Relaxed structures: In5As3S3

In In5As3S3, one In atom in 15 (next to 4 As) was replaced by Zn, Cd or Sn. All runs used one cell of 33 atoms, in which the atoms and the lattice relaxed.

In5As3S3 (Pm), relaxed in r2SCAN:
{"group": "Pm", "cell": {"a": 4.188, "b": 12.534, "c": 5.998, "beta": 90.02}, "sites": [["As", "1a", 0.4999, 0, 0.7367], ["As", "2c", 0, 0.1771, 0.2331], ["In", "1a", 0.9999, 0, 0.9982], ["In", "2c", 0.5, 0.175, 0.4928], ["In", "2c", 0, 0.3465, 0.9713], ["S", "1b", 0.0004, 0.5, 0.2109], ["S", "2c", 0.4999, 0.3415, 0.725]]}

In5As3S3 (Pm), relaxed in PBEsol:
{"group": "Pm", "cell": {"a": 4.164, "b": 12.468, "c": 5.969, "beta": 90.03}, "sites": [["As", "1a", 0.4999, 0, 0.737], ["As", "2c", 0.9999, 0.1776, 0.2331], ["In", "1a", 0.9999, 0, 0.9997], ["In", "2c", 0.5, 0.1759, 0.4944], ["In", "2c", 0.9999, 0.347, 0.9703], ["S", "1b", 0.0009, 0.5, 0.2139], ["S", "2c", 0.4998, 0.3444, 0.7219]]}

In5As3S3 (Pm), relaxed in HSE06:
{"group": "Pm", "cell": {"a": 4.192, "b": 12.555, "c": 6.023, "beta": 90.0}, "sites": [["As", "1a", 0.5, 0, 0.7375], ["As", "2c", 0.0001, 0.1765, 0.2337], ["In", "1a", 0, 0, 0.9982], ["In", "2c", 0.5, 0.1739, 0.4926], ["In", "2c", 0, 0.3454, 0.9709], ["S", "1b", 0.9998, 0.5, 0.2039], ["S", "2c", 0.5, 0.3381, 0.7281]]}

Zn substituting for In (next to 4 As) in In5As3S3 (Pm), 1 in 15, spin-polarized, relaxed in r2SCAN:
33
Lattice="-4.1443 0 -5.9908 8.2509 0 -5.9648 0 -12.4872 0" pbc="T T T"
In 4.112 -8.206 -11.821
In 4.112 -4.281 -11.821
As 2.162 0 -10.471
S 2.048 -8.202 -10.296
S 2.048 -4.285 -10.296
In 2.064 -10.34 -8.976
In 2.064 -2.147 -8.976
As -0.012 -10.289 -7.38
As 4.116 -10.277 -7.367
As -0.012 -2.199 -7.38
As 4.116 -2.21 -7.367
S 0.01 -6.244 -7.26
S 4.104 -6.244 -7.233
In -0.054 0 -5.956
In 4.158 0 -5.967
In -0.009 -8.17 -5.808
In 4.122 -8.173 -5.786
In -0.009 -4.317 -5.808
In 4.122 -4.314 -5.786
As -2.218 0 -4.478
As 2.049 0 -4.388
S -2.076 -8.22 -4.329
S 2.045 -8.209 -4.298
S -2.076 -4.267 -4.329
S 2.045 -4.278 -4.298
In -2.032 -10.345 -2.972
In -2.032 -2.142 -2.972
In 2.016 -10.307 -2.912
In 2.016 -2.18 -2.912
As -0.029 -10.406 -1.304
S 0.019 -6.244 -1.278
As -0.029 -2.081 -1.304
Zn 0.018 0 -0.022

Zn substituting for In (next to 4 As) in In5As3S3 (Pm), 1 in 15, spin-polarized, relaxed in PBEsol:
33
Lattice="-4.1183 0 -5.9576 8.1953 0 -5.9291 0 -12.4167 0" pbc="T T T"
In 4.082 -8.15 -11.748
In 4.082 -4.267 -11.748
As 2.156 0 -10.42
S 2.032 -8.118 -10.217
S 2.032 -4.299 -10.217
In 2.048 -10.271 -8.936
In 2.048 -2.146 -8.936
As -0.012 -10.226 -7.337
As 4.087 -10.212 -7.324
As -0.012 -2.191 -7.337
As 4.087 -2.205 -7.324
S 0.017 -6.208 -7.242
S 4.074 -6.208 -7.213
In -0.057 0 -5.924
In 4.128 0 -5.938
In -0.008 -8.116 -5.771
In -0.008 -4.301 -5.771
In 4.092 -8.119 -5.746
In 4.092 -4.298 -5.746
As -2.217 0 -4.457
As 2.035 0 -4.36
S -2.065 -8.135 -4.286
S 2.029 -8.121 -4.251
S -2.065 -4.281 -4.286
S 2.029 -4.295 -4.251
In -2.018 -10.273 -2.967
In -2.018 -2.143 -2.967
In 2 -10.233 -2.903
In 2 -2.183 -2.903
As -0.032 -10.345 -1.292
S 0.027 -6.208 -1.295
As -0.032 -2.072 -1.292
Zn 0.018 0 -0.036

Zn substituting for In (next to 4 As) in In5As3S3 (Pm), 1 in 15, spin-polarized, relaxed in HSE06:
33
Lattice="-4.1419 0 -5.987 8.2941 0 -5.9941 0 -12.529 0" pbc="T T T"
In 4.147 -8.216 -11.85
In 4.147 -4.313 -11.85
As 2.196 0 -10.472
S 2.085 -8.273 -10.331
S 2.085 -4.255 -10.331
In 2.089 -10.376 -8.984
In 2.089 -2.153 -8.984
As 0.015 -10.32 -7.383
As 4.155 -10.313 -7.38
As 0.015 -2.209 -7.383
As 4.155 -2.216 -7.38
S 0.011 -6.264 -7.241
S 4.125 -6.264 -7.232
In -0.026 0 -5.98
In 4.184 0 -5.99
In 0.005 -8.184 -5.813
In 4.147 -8.185 -5.807
In 0.005 -4.345 -5.813
In 4.147 -4.344 -5.807
As -2.183 0 -4.469
As 2.076 0 -4.395
S -2.07 -8.292 -4.346
S 2.069 -8.279 -4.325
S -2.07 -4.237 -4.346
S 2.069 -4.25 -4.325
In -2.045 -10.375 -2.963
In -2.045 -2.154 -2.963
In 2.038 -10.345 -2.921
In 2.038 -2.184 -2.921
As -0.01 -10.431 -1.31
S 0.008 -6.264 -1.26
As -0.01 -2.098 -1.31
Zn -0.005 0 -0.037

Cd substituting for In (next to 4 As) in In5As3S3 (Pm), 1 in 15, spin-polarized, relaxed in r2SCAN:
33
Lattice="-4.1625 0 -6.0394 8.2874 0 -6.0136 0 -12.5695 0" pbc="T T T"
In 4.13 -8.233 -11.907
In 4.13 -4.336 -11.907
As 2.06 0 -10.456
S 2.054 -8.29 -10.392
S 2.054 -4.28 -10.392
In 2.054 -10.391 -9.008
In 2.054 -2.179 -9.008
As -0.033 -10.353 -7.424
As 4.139 -10.35 -7.43
As -0.033 -2.217 -7.424
As 4.139 -2.22 -7.43
S 0.009 -6.285 -7.291
S 4.169 -6.285 -7.279
In -0.043 0 -6.006
In 4.16 0 -6.019
In -0.018 -8.223 -5.853
In 4.152 -8.232 -5.852
In -0.018 -4.346 -5.853
In 4.152 -4.337 -5.852
S -2.096 -8.271 -4.378
S 2.069 -8.278 -4.375
S -2.096 -4.299 -4.378
S 2.069 -4.292 -4.375
As -2.123 0 -4.418
As 2.058 0 -4.425
In -2.043 -10.374 -2.99
In 2.045 -10.362 -2.968
In -2.043 -2.195 -2.99
In 2.045 -2.208 -2.968
As -0.011 -10.349 -1.385
As -0.011 -2.22 -1.385
S -0.02 -6.285 -1.27
Cd 0.015 0 -0.036

Cd substituting for In (next to 4 As) in In5As3S3 (Pm), 1 in 15, spin-polarized, relaxed in PBEsol:
33
Lattice="-4.137 0 -6.006 8.2318 0 -5.9769 0 -12.4995 0" pbc="T T T"
In 4.099 -8.18 -11.833
In 4.099 -4.32 -11.833
As 2.057 0 -10.406
S 2.038 -8.208 -10.312
S 2.038 -4.291 -10.312
In 2.039 -10.324 -8.967
In 2.039 -2.176 -8.967
As -0.035 -10.291 -7.381
As 4.11 -10.287 -7.386
As -0.035 -2.208 -7.381
As 4.11 -2.213 -7.386
S 0.012 -6.25 -7.271
S 4.146 -6.25 -7.257
In -0.047 0 -5.974
In 4.133 0 -5.989
In -0.018 -8.171 -5.817
In 4.123 -8.179 -5.812
In -0.018 -4.329 -5.817
In 4.123 -4.321 -5.812
As -2.124 0 -4.399
As 2.044 0 -4.399
S -2.084 -8.187 -4.335
S 2.053 -8.193 -4.33
S -2.084 -4.313 -4.335
S 2.053 -4.307 -4.33
In -2.029 -10.304 -2.985
In 2.03 -10.292 -2.96
In -2.029 -2.195 -2.985
In 2.03 -2.208 -2.96
As -0.013 -10.294 -1.371
As -0.013 -2.205 -1.371
S -0.026 -6.25 -1.285
Cd 0.014 0 -0.045

Cd substituting for In (next to 4 As) in In5As3S3 (Pm), 1 in 15, spin-polarized, relaxed in HSE06:
33
Lattice="-4.1288 0 -6.0793 8.273 0 -6.0895 0 -12.5968 0" pbc="T T T"
In 4.143 -8.242 -12.027
In 4.143 -4.355 -12.027
S 2.084 -8.352 -10.505
S 2.084 -4.245 -10.505
As 2.099 0 -10.524
In 2.071 -10.411 -9.081
In 2.071 -2.186 -9.081
As -0.008 -10.366 -7.49
As 4.152 -10.367 -7.494
As -0.008 -2.231 -7.49
As 4.152 -2.23 -7.494
S -0.002 -6.298 -7.317
S 4.137 -6.298 -7.318
In -0.029 0 -6.1
In 4.17 0 -6.101
In -0.004 -8.233 -5.905
In 4.153 -8.236 -5.912
In -0.004 -4.364 -5.905
In 4.153 -4.36 -5.912
As 2.069 0 -4.469
S -2.071 -8.333 -4.428
S 2.077 -8.336 -4.44
S -2.071 -4.263 -4.428
S 2.077 -4.26 -4.44
As -2.071 0 -4.425
In -2.036 -10.386 -2.998
In 2.044 -10.384 -3.009
In -2.036 -2.211 -2.998
In 2.044 -2.212 -3.009
As 0.012 -10.369 -1.399
As 0.012 -2.228 -1.399
S -0.033 -6.298 -1.246
Cd -0.002 0 -0.058

Sn substituting for In (next to 4 As) in In5As3S3 (Pm), 1 in 15, relaxed in r2SCAN:
33
Lattice="-4.2171 0 -6.0176 8.4263 0 -6.0124 0 -12.5675 0" pbc="T T T"
Sn 4.209 0 -12.023
In 4.207 -8.195 -11.833
In 4.207 -4.372 -11.833
S 2.096 -8.286 -10.383
S 2.096 -4.281 -10.383
As 2.083 0 -10.436
In 2.101 -10.351 -8.966
In 6.296 -10.355 -8.977
In 2.101 -2.217 -8.966
In 6.296 -2.213 -8.977
As -0.007 -10.336 -7.417
As 4.207 -10.341 -7.415
As -0.007 -2.231 -7.417
As 4.207 -2.227 -7.415
S 0.009 -6.284 -7.27
S 4.234 -6.284 -7.284
In 0.013 0 -6.026
In 4.198 0 -6.01
In 0 -8.21 -5.831
In 4.211 -8.205 -5.839
In 0 -4.358 -5.831
In 4.211 -4.363 -5.839
S -2.112 -8.284 -4.365
S 2.111 -8.287 -4.37
S -2.112 -4.284 -4.365
S 2.111 -4.28 -4.37
As -2.085 0 -4.428
As 2.1 0 -4.434
In 2.124 -10.369 -2.976
In 2.124 -2.198 -2.976
As 0 -10.309 -1.429
As 0 -2.259 -1.429
S 0.001 -6.284 -1.261

Sn substituting for In (next to 4 As) in In5As3S3 (Pm), 1 in 15, relaxed in PBEsol:
33
Lattice="-4.2039 0 -5.9909 8.3603 0 -5.9579 0 -12.5083 0" pbc="T T T"
In 4.158 -8.145 -11.741
In 4.158 -4.364 -11.741
As 2.05 0 -10.378
S 2.056 -8.196 -10.29
S 2.056 -4.313 -10.29
In 2.077 -10.285 -8.928
In 6.231 -10.297 -8.92
In 2.077 -2.223 -8.928
In 6.231 -2.211 -8.92
As -0.024 -10.281 -7.384
As 4.157 -10.28 -7.357
As -0.024 -2.227 -7.384
As 4.157 -2.229 -7.357
S 0.008 -6.254 -7.252
S 4.187 -6.254 -7.246
Sn -4.194 0 -5.993
In 0.007 0 -6.009
In 4.166 0 -5.984
In -0.008 -8.165 -5.797
In 4.172 -8.156 -5.78
In 4.172 -4.352 -5.78
In -0.008 -4.343 -5.797
As -2.08 0 -4.41
As 2.077 0 -4.409
S -2.105 -8.213 -4.324
S 2.076 -8.22 -4.314
S -2.105 -4.296 -4.324
S 2.076 -4.289 -4.314
In 2.097 -10.316 -2.959
In 2.097 -2.192 -2.959
As -0.017 -10.259 -1.409
As -0.017 -2.249 -1.409
S 0.021 -6.254 -1.273

Sn substituting for In (next to 4 As) in In5As3S3 (Pm), 1 in 15, relaxed in HSE06:
33
Lattice="-4.2111 0 -6.0457 8.4236 0 -6.0469 0 -12.6107 0" pbc="T T T"
Sn 4.21 0 -12.079
In 4.213 -8.231 -11.896
In 4.213 -4.38 -11.896
S 2.101 -8.361 -10.455
S 2.101 -4.25 -10.455
As 2.09 0 -10.493
In 2.105 -10.4 -9.011
In 6.304 -10.399 -9.026
In 2.105 -2.211 -9.011
In 6.304 -2.211 -9.026
As -0.005 -10.379 -7.459
As 4.212 -10.381 -7.458
As -0.005 -2.231 -7.459
As 4.212 -2.23 -7.458
S 0.002 -6.305 -7.266
S 4.23 -6.305 -7.275
In 0.013 0 -6.057
In 4.199 0 -6.048
In 0.002 -8.252 -5.864
In 4.21 -8.248 -5.868
In 0.002 -4.359 -5.864
In 4.21 -4.363 -5.868
As -2.087 0 -4.452
As 2.103 0 -4.463
S 2.11 -8.356 -4.413
S -2.103 -8.348 -4.404
S -2.103 -4.262 -4.404
S 2.11 -4.255 -4.413
In 2.119 -10.418 -2.994
In 2.119 -2.193 -2.994
As 0.004 -10.359 -1.421
As 0.004 -2.251 -1.421
S -0.011 -6.305 -1.232
